Relaxed surfaces of NTa2 (P42/mnm)

Miller indices refer to the conventional cell with roughly a = 5.2 Å, c = 3.1 Å. A slab's termination, or an adsorbate's site, needn't be the most stable one. Unless it was free, the lattice is the bulk crystal's, which may come from another functional.

A (100) slab (12 N and 24 Ta atoms), relaxed in r2SCAN with the first 14 atoms held:
36
Lattice="5.9916 0 0 2.896 5.2453 0 0 0 30.38" pbc="T T F"
N 2.996 0 12.61
N 1.448 2.623 12.61
Ta 1.264 0.746 13.722
Ta 5.708 3.369 13.722
Ta 4.26 0.746 14.078
Ta 2.712 3.369 14.078
N 0 0 15.19
N 4.444 2.623 15.19
Ta 6.175 1.876 16.302
Ta 4.627 4.499 16.302
Ta 3.179 1.876 16.658
Ta 7.623 4.499 16.658
N 2.996 0 17.77
N 1.448 2.623 17.77
N 1.47 2.636 7.622
Ta 1.475 0.868 8.508
Ta 5.917 3.494 8.508
Ta 2.866 3.46 8.84
Ta 4.154 0.684 9.254
N 0.12 0.066 9.953
N 4.56 2.696 9.953
Ta 6.251 1.921 11.046
Ta 4.721 4.554 11.063
Ta 3.281 1.962 11.552
Ta 7.747 4.546 11.552
Ta 1.163 0.66 18.828
Ta 5.584 3.322 18.828
Ta 4.184 0.701 19.334
Ta 2.619 3.314 19.317
N 4.323 2.557 20.427
N 8.772 5.172 20.427
Ta 6.281 1.939 21.126
Ta 4.473 4.408 21.54
Ta 2.969 1.754 21.872
Ta 7.415 4.374 21.872
N 5.87 5.232 22.758

A (100) slab (6 N and 12 Ta atoms), relaxed in r2SCAN with the first 6 atoms held:
18
Lattice="3.0453 0 0 0 5.16 0 0 0 29.2681" pbc="T T F"
Ta 1.523 1.112 12.61
Ta 0 3.692 12.966
N 1.523 2.58 14.078
Ta 0 1.468 15.19
Ta 1.523 4.048 15.546
N 0 0 16.658
Ta 1.523 1.118 7.23
Ta 0 3.991 7.984
N 1.523 2.482 8.737
Ta 0 1.306 9.866
Ta 1.523 3.838 10.46
N 0 5.14 11.449
Ta 1.523 0.875 17.911
Ta 0 3.462 17.955
N 1.523 2.598 19.166
Ta 0 1.711 20.354
Ta 1.523 4.294 20.572
N 0 0.088 21.431

A (111) slab (20 N and 40 Ta atoms), relaxed in r2SCAN with the first 14 atoms held:
60
Lattice="5.9916 0 0 2.896 11.5765 0 0 0 26.5899" pbc="T T F"
N 2.896 2.377 12.126
N 7.34 8.165 12.126
Ta 6.075 4.536 13.134
Ta 4.528 10.324 13.134
N 5.892 0.077 13.295
Ta 1.164 1.724 13.295
Ta 3.08 4.218 13.295
N 4.344 5.865 13.295
Ta 5.608 7.512 13.295
Ta 7.523 10.006 13.295
Ta 4.16 1.406 13.456
Ta 2.612 7.194 13.456
N 1.348 3.565 14.464
N 5.792 9.353 14.464
N 8.783 11.438 7.668
N 1.293 3.35 8.423
N 5.775 9.152 8.434
Ta 5.836 1.714 8.464
Ta 7.183 7.527 8.637
Ta 4.308 7.583 8.587
Ta 2.745 1.792 8.691
Ta 5.86 4.951 8.832
Ta 4.324 10.722 8.767
Ta 7.306 10.652 8.796
Ta 2.815 4.859 8.925
N 4.382 1.072 9.773
N 2.802 6.864 9.767
Ta 1.402 3.098 10.784
Ta 4.418 3.091 10.828
Ta 2.851 8.926 10.778
Ta 5.828 8.876 10.796
N 5.851 4.65 10.902
N 4.329 10.436 10.903
Ta 5.827 0.35 11.129
Ta 2.854 0.415 11.105
Ta 4.255 6.127 11.127
Ta 7.286 6.204 11.123
Ta 1.402 5.525 15.467
Ta 4.432 5.603 15.463
Ta 5.834 11.314 15.484
Ta 2.861 11.38 15.461
N 4.359 1.294 15.687
N 2.836 7.08 15.688
Ta 5.837 2.804 15.812
Ta 2.859 2.854 15.794
Ta 4.27 8.638 15.762
Ta 7.286 8.632 15.806
N 5.886 4.866 16.822
N 4.306 10.658 16.817
Ta 5.873 6.871 17.665
Ta 4.364 1.008 17.823
Ta 1.382 1.078 17.794
Ta 2.828 6.779 17.758
Ta 5.943 9.938 17.899
Ta 4.38 4.147 18.003
Ta 1.505 4.203 17.953
Ta 2.852 10.016 18.126
N 2.913 2.578 18.156
N 7.395 8.38 18.167
N 5.897 0.292 18.922

A (210) slab (10 N and 20 Ta atoms), relaxed in r2SCAN with the first 10 atoms held:
30
Lattice="3.0453 0 0 0 11.5381 0 0 0 25.7815" pbc="T T F"
N 1.523 1.154 11.409
Ta 1.523 3.123 12.065
Ta 0 8.574 12.225
N 0 4.615 12.562
Ta 0 0.657 12.9
Ta 1.523 6.107 13.06
N 1.523 8.077 13.716
Ta 1.523 10.046 14.373
Ta 0 3.959 14.532
N 0 0 14.87
N 0 1.981 7.72
Ta 0 6.278 7.777
Ta 1.523 0.419 7.941
Ta 1.523 3.499 8.115
Ta 0 9.341 8.12
N 1.523 5.439 8.991
Ta 0 1.789 9.967
Ta 1.523 7.463 9.965
N 0 9.121 10.151
Ta 0 4.937 10.466
Ta 1.523 10.729 10.535
Ta 0 7.416 15.132
Ta 1.523 1.595 15.154
N 1.523 3.603 16.054
Ta 1.523 5.558 16.867
Ta 0 11.234 17.053
Ta 1.523 8.587 17.214
Ta 0 2.824 17.29
N 0 7.019 17.373
N 1.523 10.474 18.034

A (110) slab (16 N and 32 Ta atoms), relaxed in r2SCAN with the first 20 atoms held:
48
Lattice="3.0453 0 0 0 14.5947 0 0 0 29.4947" pbc="T T F"
N 1.523 0 13.175
Ta 1.523 2.076 13.175
N 0 3.649 13.175
Ta 1.523 5.221 13.175
N 1.523 7.297 13.175
Ta 1.523 9.374 13.175
N 0 10.946 13.175
Ta 1.523 12.518 13.175
Ta 0 0 14.747
Ta 0 7.297 14.747
Ta 0 3.649 15.251
Ta 0 10.946 15.251
N 0 0 16.824
Ta 1.523 1.572 16.824
N 1.523 3.649 16.824
Ta 1.523 5.725 16.824
N 0 7.297 16.824
Ta 1.523 8.87 16.824
N 1.523 10.946 16.824
Ta 1.523 13.022 16.824
Ta 0 0 7.693
Ta 0 3.298 8.101
Ta 0 11.296 8.101
N 0 7.297 9.018
Ta 1.523 5.815 9.201
Ta 1.523 8.78 9.201
N 1.523 3.768 9.519
N 1.523 10.827 9.519
N 0 0 9.661
Ta 1.523 1.634 9.853
Ta 1.523 12.961 9.853
Ta 0 3.909 11.09
Ta 0 10.685 11.09
Ta 0 7.297 11.413
Ta 0 0 11.713
Ta 0 3.708 18.39
Ta 0 10.886 18.39
Ta 0 0 18.9
Ta 0 7.297 18.899
Ta 1.523 2.042 20.199
Ta 1.523 12.552 20.199
N 1.523 0 20.447
N 1.523 7.297 20.426
Ta 1.523 5.093 20.469
Ta 1.523 9.501 20.469
N 0 3.547 20.662
N 0 11.047 20.662
Ta 0 7.297 21.815

A (101) slab (10 N and 20 Ta atoms), relaxed in r2SCAN with the first 10 atoms held:
30
Lattice="5.16 0 0 0 5.9916 0 0 0 26.8829" pbc="T T F"
Ta 1.468 1.831 11.565
Ta 1.112 4.827 11.565
Ta 4.048 2.912 12.695
Ta 3.692 5.908 12.695
N 2.58 1.648 13.441
N 0 4.643 13.441
Ta 1.112 0.383 14.188
Ta 1.468 3.379 14.188
Ta 3.692 1.464 15.318
Ta 4.048 4.46 15.318
Ta 3.5 2.464 7.815
Ta 4.24 5.459 7.815
N 0.044 1.367 8.08
N 2.536 4.363 8.08
Ta 1.708 0.339 8.837
Ta 0.872 3.335 8.837
Ta 4.221 1.231 10.16
Ta 3.519 4.226 10.16
N 2.569 0.118 10.793
N 0.011 3.114 10.793
N 5.149 0.182 16.09
N 2.591 3.177 16.09
Ta 0.939 2.065 16.723
Ta 1.641 5.061 16.723
Ta 3.452 2.957 18.046
Ta 4.288 5.952 18.046
N 5.116 1.928 18.803
N 2.624 4.924 18.803
Ta 1.66 0.832 19.068
Ta 0.92 3.828 19.068

A (310) slab (28 N and 56 Ta atoms), relaxed in r2SCAN with the first 32 atoms held:
84
Lattice="6.0907 0 0 0 16.3173 0 0 0 26.3221" pbc="T T F"
Ta 0 0.703 10.939
Ta 3.045 0.703 10.939
Ta 1.523 14.46 11.417
Ta 4.568 14.46 11.417
Ta 1.523 6.752 11.642
Ta 4.568 6.752 11.642
Ta 0 4.192 12.12
Ta 3.045 4.192 12.12
N 1.523 0 12.345
N 4.568 0 12.345
N 0 8.159 12.345
N 3.045 8.159 12.345
Ta 0 12.125 12.57
Ta 3.045 12.125 12.57
Ta 1.523 9.565 13.048
Ta 4.568 9.565 13.048
Ta 1.523 1.857 13.274
Ta 4.568 1.857 13.274
Ta 0 15.614 13.752
Ta 3.045 15.614 13.752
N 0 3.263 13.977
N 3.045 3.263 13.977
N 1.523 11.422 13.977
N 4.568 11.422 13.977
Ta 0 7.23 14.202
Ta 3.045 7.23 14.202
Ta 1.523 4.67 14.68
Ta 4.568 4.67 14.68
Ta 1.523 13.279 14.905
Ta 4.568 13.279 14.905
Ta 0 10.719 15.383
Ta 3.045 10.719 15.383
N 6.086 6.688 7.67
N 1.574 14.509 7.76
Ta 3.047 10.532 7.917
Ta 6.004 10.997 8.027
Ta 1.533 7.74 8.303
Ta 4.546 7.738 8.293
Ta 3.134 13.576 8.546
Ta 1.566 0.015 8.557
Ta 6.065 13.774 8.696
N 0.009 1.495 8.844
N 3.058 1.529 8.839
Ta 4.571 16.216 8.843
N 1.492 9.743 9.009
N 4.557 9.734 9.04
Ta 0.003 5.429 9.299
Ta 3.043 5.64 9.517
Ta 1.524 2.842 9.629
Ta 4.57 2.841 9.663
Ta 4.559 11.537 10.249
Ta 1.516 11.554 10.186
Ta 0 9.036 10.437
Ta 3.033 9.064 10.486
N 3.029 13.104 10.594
N 1.514 4.741 10.689
N 4.578 4.747 10.685
N 0.007 13.097 10.659
N 1.532 6.675 15.637
N 4.56 6.681 15.633
N 3.052 14.642 15.663
N 6.074 14.636 15.728
Ta 6.078 2.358 15.836
Ta 3.045 2.387 15.885
Ta 1.513 16.202 16.073
Ta 4.562 16.185 16.137
Ta 1.524 8.581 16.659
Ta 4.57 8.58 16.693
Ta 6.088 5.782 16.806
Ta 3.048 5.993 17.023
N 1.511 1.688 17.282
N 4.538 1.679 17.314
N 0.013 9.893 17.483
N 3.055 9.928 17.479
Ta 1.526 11.523 17.479
Ta 3.019 13.966 17.626
Ta 4.612 11.407 17.766
Ta 0.089 14.163 17.776
Ta 1.5 3.684 18.029
Ta 4.578 3.682 18.019
Ta 2.959 0.425 18.295
Ta 0.002 0.89 18.405
N 4.619 13.231 18.562
N 3.04 4.734 18.652

A (211) slab (12 N and 24 Ta atoms), relaxed in r2SCAN with the first 12 atoms held:
36
Lattice="5.9916 0 0 2.896 7.3579 0 0 0 25.1427" pbc="T T F"
Ta 5.608 5.361 11.128
Ta 2.612 5.111 11.382
N 2.896 0.121 11.652
N 4.344 3.8 11.652
Ta 6.075 2.488 11.921
Ta 3.08 2.238 12.175
Ta 4.06 7.231 12.968
Ta 7.056 6.981 13.222
N 1.348 1.99 13.491
N 2.796 5.669 13.491
Ta 4.528 4.357 13.76
Ta 7.523 4.108 14.014
Ta 2.629 2.019 7.434
N 1.497 0.153 7.788
Ta 5.591 1.145 7.895
N 2.827 3.939 7.943
Ta 6.312 6.72 8.309
Ta 3.274 5.831 8.645
Ta 7.125 3.605 9.238
Ta 4.118 3.204 9.532
N 7.371 5.66 9.733
N 5.907 1.978 9.773
Ta 1.782 0.811 10.018
Ta 4.751 0.36 10.508
Ta 5.485 1.75 14.635
Ta 2.462 1.3 15.125
N 4.329 0.132 15.369
N 5.76 3.809 15.409
Ta 3.022 6.264 15.611
Ta 6.007 5.864 15.904
Ta 3.866 3.638 16.498
Ta 6.82 2.749 16.834
Ta 4.645 0.966 17.248
N 4.313 5.53 17.199
N 2.747 1.958 17.355
Ta 1.615 0.091 17.709

A (221) slab (28 N and 56 Ta atoms), relaxed in r2SCAN with the first 30 atoms held:
84
Lattice="7.9826 0 0 1.3117 12.9809 0 0 0 25.855" pbc="T T F"
Ta 2.261 1.162 11.146
Ta 6.908 7.652 11.146
N 3.635 5.97 11.363
N 8.282 12.461 11.363
Ta 8.345 4.289 11.579
Ta 5.01 10.779 11.579
Ta 7.414 1.476 12.145
N 6.465 3.322 12.145
Ta 5.516 5.169 12.145
Ta 4.078 7.966 12.145
N 3.129 9.813 12.145
Ta 2.18 11.659 12.145
Ta 4.584 2.356 12.711
Ta 1.249 8.846 12.711
N 1.312 0.674 12.928
N 5.959 7.165 12.928
Ta 2.686 5.483 13.144
Ta 7.333 11.973 13.144
Ta 1.755 2.67 13.71
N 0.806 4.516 13.71
Ta 7.839 6.363 13.71
Ta 6.402 9.16 13.71
N 5.453 11.007 13.71
Ta 4.504 12.853 13.71
Ta 6.908 3.55 14.276
Ta 3.572 10.04 14.276
N 3.635 1.868 14.493
N 8.282 8.359 14.493
Ta 0.363 0.186 14.709
Ta 5.01 6.677 14.709
N 8.477 12.723 7.4
Ta 6.514 1.787 7.663
Ta 1.497 10.925 7.941
Ta 6.676 12.155 8.141
N 7.094 3.663 8.21
N 3.45 10.314 8.229
Ta 2.127 6.304 8.259
Ta 3.775 1.625 8.559
Ta 8.204 8.328 8.604
N 6.293 7.464 8.801
N 1.788 1.005 8.912
Ta 5.345 9.423 8.885
Ta 0.86 2.845 9.131
Ta 7.286 5.54 9.152
Ta 3.891 12.059 9.23
Ta 7.855 0.153 9.529
N 1.291 4.896 9.589
Ta 4.451 6.78 9.637
N 5.901 11.259 9.783
Ta 5.972 3.161 10.022
Ta 2.747 9.29 9.964
Ta 7.874 10.546 10.447
N 4.102 2.168 10.546
Ta 3.163 4.064 10.478
N 8.738 8.642 10.598
Ta 5.066 0.281 10.678
Ta 1.66 6.74 10.762
Ta 2.275 7.589 15.093
Ta 5.539 1.067 15.177
N 3.18 5.687 15.257
N 7.816 12.161 15.309
Ta 4.044 3.783 15.409
Ta 8.755 10.265 15.377
Ta 5.945 11.168 15.833
Ta 1.188 5.039 15.891
N 6.016 3.07 16.072
Ta 7.466 7.549 16.218
Ta 2.751 1.196 16.326
N 2.644 9.433 16.266
Ta 8.026 2.27 16.626
Ta 4.631 8.789 16.703
Ta 3.075 11.484 16.724
N 0.835 0.343 16.943
Ta 6.572 4.906 16.97
N 5.625 6.865 17.054
Ta 3.713 6.001 17.251
Ta 8.142 12.704 17.296
N 0.485 4.015 17.626
Ta 1.808 8.025 17.596
N 4.823 10.666 17.645
Ta 5.241 2.174 17.714
Ta 2.438 3.404 17.914
Ta 5.404 12.542 18.192
N 3.441 1.606 18.455

A (201) slab (12 N and 24 Ta atoms), relaxed in r2SCAN with the first 12 atoms held:
36
Lattice="5.16 0 0 0 7.9826 0 0 0 25.9987" pbc="T T F"
Ta 3.692 2.261 11.387
N 2.58 4.141 11.523
Ta 1.468 6.022 11.659
Ta 4.048 7.414 12.371
N 0 1.312 12.507
Ta 1.112 3.192 12.643
Ta 3.692 4.584 13.356
N 2.58 6.465 13.491
Ta 1.468 0.363 13.627
Ta 4.048 1.755 14.34
N 0 3.635 14.476
Ta 1.112 5.516 14.612
N 2.516 7.314 7.592
Ta 3.611 5.581 7.782
Ta 1.379 1.065 7.998
N 0.105 4.628 8.492
Ta 4.378 2.797 8.682
Ta 1.087 6.448 8.825
Ta 3.851 7.951 9.21
N 2.684 1.802 9.408
Ta 1.733 3.773 9.497
Ta 4.122 5.109 10.496
N 5.145 7.016 10.558
Ta 1.234 0.862 10.716
Ta 3.814 6.914 15.282
N 2.565 0.761 15.44
Ta 1.542 2.667 15.503
Ta 4.313 4.003 16.502
N 0.104 5.975 16.591
Ta 1.271 7.808 16.789
Ta 3.667 1.328 17.173
Ta 1.798 4.979 17.316
N 2.685 3.148 17.506
Ta 3.959 6.711 18
Ta 1.031 2.196 18.217
N 5.096 0.462 18.406

A (301) slab (14 N and 28 Ta atoms), relaxed in r2SCAN with the first 18 atoms held:
42
Lattice="5.16 0 0 0 10.4925 0 0 0 24.3244" pbc="T T F"
Ta 1.112 4.638 10.445
Ta 1.468 9.885 10.445
N 0 2.766 10.665
N 2.58 8.012 10.665
Ta 4.048 0.893 10.884
Ta 3.692 6.139 10.884
Ta 1.468 2.044 11.943
Ta 1.112 7.29 11.943
N 2.58 0.171 12.162
N 0 5.417 12.162
Ta 4.048 3.545 12.382
Ta 3.692 8.791 12.382
Ta 1.468 4.695 13.441
Ta 1.112 9.942 13.441
N 2.58 2.823 13.66
N 0 8.069 13.66
Ta 3.692 0.95 13.879
Ta 4.048 6.196 13.879
N 2.544 2.784 7.631
N 0.036 8.03 7.631
Ta 1.251 4.361 7.775
Ta 1.329 9.607 7.775
Ta 3.529 1.055 7.918
Ta 4.211 6.301 7.918
Ta 1.15 1.895 9.008
Ta 1.43 7.141 9.008
N 5.094 0.118 9.05
N 2.646 5.364 9.05
Ta 3.825 3.573 9.206
Ta 3.915 8.819 9.206
Ta 1.245 2.016 15.118
Ta 1.335 7.262 15.118
N 0.066 0.224 15.274
Ta 3.73 3.694 15.317
N 2.514 5.471 15.274
Ta 4.01 8.94 15.317
Ta 0.949 4.534 16.406
Ta 1.631 9.78 16.406
Ta 3.831 1.228 16.549
Ta 3.909 6.474 16.549
N 5.124 2.804 16.694
N 2.616 8.051 16.694
